Relaxed structures from a DFT study of these cases:
- interstitial Cl in LuSi (Cmcm)
- off-center Cl on Lu's site in LuSi (Cmcm)
- off-center Cl on Si's site in LuSi (Cmcm)

They can include metastable forms and reference structures, such as a clean host or a free molecule. Learned potentials proposed many of the starting structures, and made any amorphous part.

A periodic cell (ClLu96Si96), relaxed in r2SCAN:
193
Lattice="16.5366 0 0 -8.2683 10.233 -11.2489 -8.2683 10.233 11.2489" pbc="T T T"
Si -6.201 9.429 -10.31
Si -2.067 9.429 -10.31
Si 2.049 9.379 -10.291
Si 6.219 9.379 -10.291
Lu -4.134 8.799 -8.433
Lu -0.011 8.789 -8.425
Lu 4.134 8.774 -8.414
Lu 8.279 8.789 -8.425
Si -6.2 11.04 -8.435
Si -2.068 11.04 -8.435
Si 2.043 11.022 -8.414
Si 6.226 11.022 -8.414
Lu -2.055 6.566 -6.591
Lu 2.067 6.551 -6.569
Lu 6.201 6.551 -6.569
Lu 10.324 6.566 -6.591
Si -6.199 9.437 -6.561
Si -2.069 9.437 -6.561
Si 2.062 9.423 -6.55
Si 6.206 9.423 -6.55
Lu -8.263 11.672 -6.552
Lu -4.134 11.676 -6.562
Lu -0.005 11.672 -6.552
Lu 4.134 11.669 -6.541
Si -4.134 5.997 -4.751
Si 0.004 5.933 -4.705
Si 4.134 5.921 -4.697
Si 8.265 5.933 -4.705
Lu -4.134 8.83 -4.699
Lu -0.003 8.8 -4.684
Lu 4.134 8.797 -4.684
Lu 8.271 8.8 -4.684
Si -6.201 11.043 -4.684
Si -2.068 11.043 -4.684
Si 2.065 11.037 -4.682
Si 6.203 11.037 -4.682
Lu -10.336 13.914 -4.684
Lu -6.202 13.91 -4.684
Lu -2.067 13.91 -4.684
Lu 2.068 13.914 -4.684
Si -8.266 16.147 -4.68
Si -4.134 16.145 -4.683
Si -0.003 16.147 -4.68
Si -12.402 16.168 -4.674
Si 12.402 4.493 -2.954
Si 0.046 4.328 -2.847
Si 4.134 4.313 -2.817
Si 8.223 4.328 -2.847
Lu -2.054 6.564 -2.816
Lu 2.078 6.561 -2.824
Lu 6.19 6.561 -2.824
Lu 10.322 6.564 -2.816
Si -6.199 9.433 -2.813
Si -2.069 9.433 -2.813
Si 2.067 9.432 -2.81
Si 6.201 9.432 -2.81
Lu -8.269 11.669 -2.81
Lu -4.134 11.672 -2.809
Lu 0.001 11.669 -2.81
Lu 4.134 11.669 -2.814
Si -8.271 14.536 -2.811
Si -4.134 14.539 -2.81
Si 0.003 14.536 -2.811
Si 4.134 14.547 -2.812
Lu -10.334 16.783 -2.805
Lu -6.203 16.764 -2.812
Lu -2.065 16.764 -2.812
Lu 2.066 16.783 -2.805
Cl 12.402 2.772 -0.937
Lu -1.868 3.718 -0.937
Lu 2.073 3.682 -0.937
Lu 6.195 3.682 -0.937
Lu 10.136 3.718 -0.937
Si 0.034 5.946 -0.937
Si 4.134 5.921 -0.937
Si 8.235 5.946 -0.937
Si -4.134 5.988 -0.937
Lu -4.134 8.817 -0.937
Lu 0.002 8.806 -0.937
Lu 4.134 8.798 -0.937
Lu 8.266 8.806 -0.937
Si -6.203 11.039 -0.937
Si -2.065 11.039 -0.937
Si 2.07 11.037 -0.937
Si 6.199 11.037 -0.937
Lu -10.338 13.908 -0.937
Lu -6.202 13.906 -0.937
Lu -2.066 13.906 -0.937
Lu 2.07 13.908 -0.937
Si -12.402 16.14 -0.937
Si -8.269 16.136 -0.937
Si -4.134 16.147 -0.937
Si 0 16.136 -0.937
Lu -12.402 19.026 -0.937
Lu -8.284 18.998 -0.937
Lu -4.134 19.016 -0.937
Lu 0.016 18.998 -0.937
Lu 0.006 1.435 0.937
Lu 4.134 1.436 0.94
Lu 8.262 1.435 0.937
Si 4.134 4.313 0.942
Lu -2.054 6.564 0.941
Lu 2.078 6.561 0.95
Lu 6.19 6.561 0.95
Lu 10.322 6.564 0.941
Si -6.199 9.433 0.938
Si -2.069 9.433 0.938
Si 2.067 9.432 0.935
Si 6.201 9.432 0.935
Lu -8.269 11.669 0.936
Lu -4.134 11.672 0.935
Lu 0.001 11.669 0.936
Lu 4.134 11.669 0.939
Si -8.271 14.536 0.936
Si -4.134 14.539 0.935
Si 0.003 14.536 0.936
Si 4.134 14.547 0.937
Lu -10.334 16.783 0.93
Lu -6.203 16.764 0.938
Lu -2.065 16.764 0.938
Lu 2.066 16.783 0.93
Lu 12.402 1.316 1.045
Si 0.046 4.328 0.972
Si 8.223 4.328 0.972
Si 12.402 4.493 1.079
Lu -2.067 3.683 2.812
Lu 2.079 3.68 2.828
Lu 6.189 3.68 2.828
Lu 10.335 3.683 2.812
Si 0.004 5.933 2.83
Si 4.134 5.921 2.822
Si 8.265 5.933 2.83
Lu -4.134 8.83 2.825
Lu -0.003 8.8 2.809
Lu 4.134 8.797 2.81
Lu 8.271 8.8 2.809
Si -6.201 11.043 2.809
Si -2.068 11.043 2.809
Si 2.065 11.037 2.807
Si 6.203 11.037 2.807
Lu -10.336 13.914 2.809
Lu -6.202 13.91 2.809
Lu -2.067 13.91 2.809
Lu 2.068 13.914 2.809
Si -8.266 16.147 2.805
Si -4.134 16.145 2.808
Si -0.003 16.147 2.805
Si -12.402 16.168 2.799
Si -4.134 5.997 2.876
Si 0 4.314 4.691
Si 4.134 4.313 4.696
Si 8.269 4.314 4.691
Si 12.402 4.318 4.694
Lu -2.055 6.566 4.716
Lu 2.067 6.551 4.694
Lu 6.201 6.551 4.694
Lu 10.324 6.566 4.716
Si -6.199 9.437 4.686
Si -2.069 9.437 4.686
Si 2.062 9.423 4.676
Si 6.206 9.423 4.676
Lu -8.263 11.672 4.677
Lu -4.134 11.676 4.687
Lu -0.005 11.672 4.677
Lu 4.134 11.669 4.666
Si -8.269 14.547 4.683
Si -4.134 14.546 4.678
Si 0 14.547 4.683
Si 4.134 14.551 4.68
Lu 4.134 8.774 6.539
Si 2.043 11.022 6.539
Si 6.226 11.022 6.539
Lu -6.189 13.913 6.546
Lu -2.079 13.913 6.546
Lu -4.134 8.799 6.558
Lu -0.011 8.789 6.55
Lu 8.279 8.789 6.55
Si -6.2 11.04 6.56
Si -2.068 11.04 6.56
Lu -10.335 13.916 6.562
Lu 2.067 13.916 6.562
Lu 4.134 11.549 8.329
Si -6.201 9.429 8.435
Si -2.067 9.429 8.435
Si 2.049 9.379 8.416
Si 6.219 9.379 8.416
Lu -8.262 11.668 8.437
Lu -4.134 11.669 8.434
Lu -0.006 11.668 8.437
Si 1.982 10.916 10.311
Si 6.286 10.916 10.311
Si -6.195 11.034 10.311
Si -2.073 11.034 10.311

A periodic cell (ClLu95Si96), relaxed in r2SCAN:
192
Lattice="16.5366 0 0 -8.2683 10.233 -11.2489 -8.2683 10.233 11.2489" pbc="T T T"
Si -6.2 9.428 -10.308
Si -2.068 9.428 -10.308
Si 2.051 9.418 -10.306
Si 6.217 9.418 -10.306
Lu -4.134 8.798 -8.43
Lu -0.006 8.792 -8.431
Lu 4.134 8.789 -8.428
Lu 8.274 8.792 -8.431
Si -6.205 11.038 -8.44
Si -2.064 11.038 -8.44
Si 2.061 11.032 -8.436
Si 6.207 11.032 -8.436
Lu 2.061 6.548 -6.561
Lu 6.207 6.548 -6.561
Lu -2.046 6.559 -6.588
Lu 10.315 6.559 -6.588
Si -6.202 9.44 -6.565
Si -2.066 9.44 -6.565
Si 2.065 9.419 -6.557
Si 6.204 9.419 -6.557
Lu -8.268 11.669 -6.56
Lu -4.134 11.682 -6.57
Lu 0 11.669 -6.56
Lu 4.134 11.665 -6.563
Si -4.134 6.021 -4.807
Si -0.006 5.909 -4.69
Si 4.134 5.918 -4.685
Si 8.275 5.909 -4.69
Lu -4.134 8.834 -4.708
Lu -0.003 8.796 -4.686
Lu 4.134 8.792 -4.689
Lu 8.272 8.796 -4.686
Si -6.201 11.048 -4.69
Si -2.067 11.048 -4.69
Si 2.066 11.031 -4.687
Si 6.202 11.031 -4.687
Lu -10.335 13.908 -4.683
Lu -6.198 13.92 -4.685
Lu -2.07 13.92 -4.685
Lu 2.067 13.908 -4.683
Si -12.402 16.143 -4.684
Si -8.268 16.149 -4.685
Si 0 16.149 -4.685
Si -4.134 16.169 -4.689
Si -0.024 4.288 -2.812
Si 4.134 4.312 -2.812
Si 8.292 4.288 -2.812
Si 12.402 4.846 -2.812
Lu 2.058 6.546 -2.812
Lu 6.21 6.546 -2.812
Lu -2.021 6.59 -2.812
Lu 10.289 6.59 -2.812
Si -6.194 9.442 -2.812
Si -2.074 9.442 -2.812
Si 2.066 9.426 -2.812
Si 6.203 9.426 -2.812
Lu -8.267 11.67 -2.812
Lu -4.134 11.683 -2.812
Lu -0.001 11.67 -2.812
Lu 4.134 11.664 -2.812
Si -8.267 14.544 -2.812
Si -0.001 14.544 -2.812
Si 4.134 14.537 -2.812
Si -4.134 14.561 -2.812
Lu -10.339 16.781 -2.812
Lu -6.201 16.805 -2.812
Lu -2.067 16.805 -2.812
Lu 2.071 16.781 -2.812
Lu -2.124 3.667 -0.973
Lu 10.392 3.667 -0.973
Lu 2.066 3.676 -0.939
Lu 6.202 3.676 -0.939
Si -0.006 5.909 -0.934
Si 4.134 5.918 -0.939
Si 8.275 5.909 -0.934
Lu -4.134 8.834 -0.917
Lu -0.003 8.796 -0.938
Lu 4.134 8.792 -0.935
Lu 8.272 8.796 -0.938
Si -6.201 11.048 -0.934
Si -2.067 11.048 -0.934
Si 2.066 11.031 -0.937
Si 6.202 11.031 -0.937
Lu -10.335 13.908 -0.941
Lu -6.198 13.92 -0.939
Lu -2.07 13.92 -0.939
Lu 2.067 13.908 -0.941
Si -12.402 16.143 -0.94
Si -8.268 16.149 -0.939
Si 0 16.149 -0.939
Si -4.134 16.169 -0.936
Lu -12.402 19.025 -0.941
Lu -8.282 19.017 -0.938
Lu 0.014 19.017 -0.938
Lu -4.134 19.07 -0.949
Si -4.134 6.021 -0.818
Lu -0.006 1.434 0.927
Lu 4.134 1.434 0.94
Lu 8.274 1.434 0.927
Si -0.019 4.302 0.929
Si 4.134 4.309 0.936
Si 8.287 4.302 0.929
Si 12.402 4.288 0.941
Lu 2.061 6.548 0.936
Lu 6.207 6.548 0.936
Si -6.202 9.44 0.941
Si -2.066 9.44 0.941
Si 2.065 9.419 0.933
Si 6.204 9.419 0.933
Lu -8.268 11.669 0.936
Lu -4.134 11.682 0.945
Lu 0 11.669 0.936
Lu 4.134 11.665 0.939
Si -8.267 14.54 0.933
Si -0.001 14.54 0.933
Si 4.134 14.547 0.932
Si -4.134 14.552 0.94
Lu -10.337 16.781 0.935
Lu -6.203 16.787 0.937
Lu -2.066 16.787 0.937
Lu 2.068 16.781 0.935
Lu 12.402 1.414 0.976
Lu -2.046 6.559 0.964
Lu 10.315 6.559 0.964
Lu -2.067 3.674 2.824
Lu 2.062 3.681 2.807
Lu 6.206 3.681 2.807
Lu 10.335 3.674 2.824
Si -4.134 5.935 2.824
Si 0.001 5.913 2.817
Si 4.134 5.92 2.81
Si 8.267 5.913 2.817
Lu -4.134 8.798 2.805
Lu -0.006 8.792 2.806
Lu 4.134 8.789 2.803
Lu 8.274 8.792 2.806
Si -6.205 11.038 2.815
Si -2.064 11.038 2.815
Si 2.061 11.032 2.812
Si 6.207 11.032 2.812
Lu -10.335 13.907 2.8
Lu -6.206 13.914 2.817
Lu -2.062 13.914 2.817
Lu 2.067 13.907 2.8
Si -8.267 16.146 2.807
Si -0.001 16.146 2.807
Si -12.402 16.168 2.8
Si -4.134 16.153 2.815
Lu 4.134 11.647 4.648
Si 0.001 4.307 4.692
Si 4.134 4.319 4.685
Si 8.267 4.307 4.692
Si 12.402 4.314 4.692
Lu -2.068 6.548 4.689
Lu 10.337 6.548 4.689
Lu 2.066 6.554 4.687
Lu 6.203 6.554 4.687
Si -6.2 9.428 4.683
Si -2.068 9.428 4.683
Si 2.051 9.418 4.682
Si 6.217 9.418 4.682
Lu -8.274 11.667 4.697
Lu -4.134 11.667 4.685
Lu 0.006 11.667 4.697
Si -8.287 14.535 4.696
Si -4.134 14.542 4.688
Si 0.019 14.535 4.696
Si 4.134 14.521 4.684
Lu -4.134 8.792 6.566
Lu -0.014 8.784 6.563
Lu 4.134 8.837 6.574
Lu 8.282 8.784 6.563
Si -6.197 11.034 6.557
Si -2.071 11.034 6.557
Si 2.078 10.981 6.55
Si 6.191 10.981 6.55
Lu -10.392 13.9 6.598
Lu -6.202 13.909 6.563
Lu -2.066 13.909 6.563
Lu 2.124 13.9 6.598
Si -6.19 9.425 8.437
Si -2.078 9.425 8.437
Si 2.057 9.454 8.437
Si 6.211 9.454 8.437
Lu -8.236 11.652 8.437
Lu -4.134 11.669 8.437
Lu -0.032 11.652 8.437
Cl 4.134 12.753 8.437
Si -6.197 11.034 10.316
Si -2.071 11.034 10.316
Si 2.078 10.981 10.323
Si 6.191 10.981 10.323

A periodic cell (ClLu96Si95), relaxed in r2SCAN:
192
Lattice="16.5366 0 0 -8.2683 10.233 -11.2489 -8.2683 10.233 11.2489" pbc="T T T"
Si -6.205 9.439 -10.318
Si -2.063 9.439 -10.318
Si 2.068 9.424 -10.3
Si 6.2 9.424 -10.3
Lu -4.134 8.816 -8.465
Lu 0 8.801 -8.438
Lu 4.134 8.793 -8.429
Lu 8.269 8.801 -8.438
Si -6.206 11.047 -8.447
Si -2.062 11.047 -8.447
Si 2.068 11.035 -8.431
Si 6.201 11.035 -8.431
Lu -2.085 6.572 -6.579
Lu 2.06 6.552 -6.551
Lu 6.208 6.552 -6.551
Lu 10.353 6.572 -6.579
Si -6.203 9.444 -6.575
Si -2.065 9.444 -6.575
Si 2.065 9.428 -6.557
Si 6.204 9.428 -6.557
Lu -8.271 11.674 -6.564
Lu -4.134 11.678 -6.574
Lu 0.002 11.674 -6.564
Lu 4.134 11.672 -6.559
Si -0.023 5.927 -4.69
Si 4.134 5.924 -4.679
Si 8.291 5.927 -4.69
Si -4.134 5.996 -4.731
Lu -4.134 8.839 -4.708
Lu -0.01 8.8 -4.689
Lu 4.134 8.796 -4.685
Lu 8.278 8.8 -4.689
Si 2.065 11.035 -4.686
Si 6.203 11.035 -4.686
Si -6.203 11.05 -4.693
Si -2.065 11.05 -4.693
Lu -10.335 13.911 -4.684
Lu -6.202 13.912 -4.692
Lu -2.067 13.912 -4.692
Lu 2.067 13.911 -4.684
Si -12.402 16.147 -4.678
Si -8.268 16.148 -4.686
Si -4.134 16.13 -4.692
Si -0.001 16.148 -4.686
Cl 12.402 3.544 -2.812
Si -0.079 4.311 -2.812
Si 4.134 4.313 -2.812
Si 8.348 4.311 -2.812
Lu -2.09 6.602 -2.812
Lu 2.048 6.551 -2.812
Lu 6.22 6.551 -2.812
Lu 10.358 6.602 -2.812
Si 2.063 9.425 -2.812
Si 6.205 9.425 -2.812
Si -6.198 9.451 -2.812
Si -2.071 9.451 -2.812
Lu -8.269 11.674 -2.812
Lu -4.134 11.678 -2.812
Lu 0.001 11.674 -2.812
Lu 4.134 11.668 -2.812
Si -8.268 14.54 -2.812
Si -4.134 14.531 -2.812
Si 0 14.54 -2.812
Si 4.134 14.549 -2.812
Lu -10.334 16.785 -2.812
Lu -6.2 16.757 -2.812
Lu -2.068 16.757 -2.812
Lu 2.066 16.785 -2.812
Lu -2.13 3.683 -0.93
Lu 2.047 3.686 -0.948
Lu 6.222 3.686 -0.948
Lu 10.398 3.683 -0.93
Si -0.023 5.927 -0.934
Si 4.134 5.924 -0.945
Si 8.291 5.927 -0.934
Si -4.134 5.996 -0.893
Lu -4.134 8.839 -0.916
Lu -0.01 8.8 -0.935
Lu 4.134 8.796 -0.939
Lu 8.278 8.8 -0.935
Si 2.065 11.035 -0.939
Si 6.203 11.035 -0.939
Si -6.203 11.05 -0.931
Si -2.065 11.05 -0.931
Lu -10.335 13.911 -0.94
Lu -6.202 13.912 -0.932
Lu -2.067 13.912 -0.932
Lu 2.067 13.911 -0.94
Si -12.402 16.147 -0.947
Si -8.268 16.148 -0.938
Si -4.134 16.13 -0.932
Si -0.001 16.148 -0.938
Lu -12.402 19.035 -0.943
Lu -8.271 19.021 -0.932
Lu -4.134 18.973 -0.901
Lu 0.002 19.021 -0.932
Lu -0.013 1.443 0.93
Lu 4.134 1.443 0.925
Lu 8.281 1.443 0.93
Si -0.021 4.314 0.932
Si 4.134 4.315 0.923
Si 8.289 4.314 0.932
Lu 2.06 6.552 0.927
Lu 6.208 6.552 0.927
Si 2.065 9.428 0.933
Si 6.204 9.428 0.933
Lu -8.271 11.674 0.939
Lu -4.134 11.678 0.949
Lu 0.002 11.674 0.939
Lu 4.134 11.672 0.935
Si -8.27 14.548 0.94
Si 0.001 14.548 0.94
Si 4.134 14.553 0.926
Lu -10.331 16.792 0.923
Lu -6.201 16.781 0.943
Lu -2.067 16.781 0.943
Lu 2.062 16.792 0.923
Lu 12.402 1.429 0.963
Si 12.402 4.348 0.957
Lu -2.085 6.572 0.954
Lu 10.353 6.572 0.954
Si -6.203 9.444 0.951
Si -2.065 9.444 0.951
Si -4.134 14.541 0.951
Lu -2.072 3.685 2.818
Lu 2.06 3.685 2.798
Lu 6.208 3.685 2.798
Lu 10.34 3.685 2.818
Si -0.005 5.925 2.811
Si 4.134 5.919 2.801
Si 8.274 5.925 2.811
Lu -4.134 8.816 2.84
Lu 0 8.801 2.814
Lu 4.134 8.793 2.805
Lu 8.269 8.801 2.814
Si -6.206 11.047 2.822
Si -2.062 11.047 2.822
Si 2.068 11.035 2.806
Si 6.201 11.035 2.806
Lu -10.34 13.918 2.807
Lu -6.208 13.918 2.826
Lu -2.06 13.918 2.826
Lu 2.072 13.918 2.807
Si -12.402 16.179 2.763
Si -8.274 16.158 2.813
Si -4.134 16.152 2.824
Si 0.005 16.158 2.813
Si -4.134 5.946 2.861
Si -0.001 4.315 4.684
Si 4.134 4.308 4.673
Si 8.27 4.315 4.684
Si 12.402 4.32 4.699
Lu 2.067 6.548 4.681
Lu 6.201 6.548 4.681
Lu -2.062 6.559 4.702
Lu 10.331 6.559 4.702
Si -6.205 9.439 4.694
Si -2.063 9.439 4.694
Si 2.068 9.424 4.675
Si 6.2 9.424 4.675
Lu -8.281 11.676 4.694
Lu -4.134 11.676 4.7
Lu 0.013 11.676 4.694
Lu 4.134 11.662 4.661
Si -8.289 14.547 4.692
Si -4.134 14.548 4.701
Si 0.021 14.547 4.692
Si 4.134 14.581 4.667
Lu 4.134 8.74 6.525
Lu -4.134 8.802 6.567
Lu -0.002 8.788 6.556
Lu 8.271 8.788 6.556
Si -6.21 11.044 6.568
Si -2.059 11.044 6.568
Si 2.075 11.016 6.556
Si 6.194 11.016 6.556
Lu -10.398 13.916 6.555
Lu -6.222 13.919 6.572
Lu -2.047 13.919 6.572
Lu 2.13 13.916 6.555
Si -6.205 9.429 8.437
Si -2.064 9.429 8.437
Si 2.049 9.357 8.437
Si 6.219 9.357 8.437
Lu 4.134 11.342 8.437
Lu -8.287 11.659 8.437
Lu -4.134 11.674 8.437
Lu 0.019 11.659 8.437
Si -6.21 11.044 10.306
Si -2.059 11.044 10.306
Si 2.075 11.016 10.317
Si 6.194 11.016 10.317
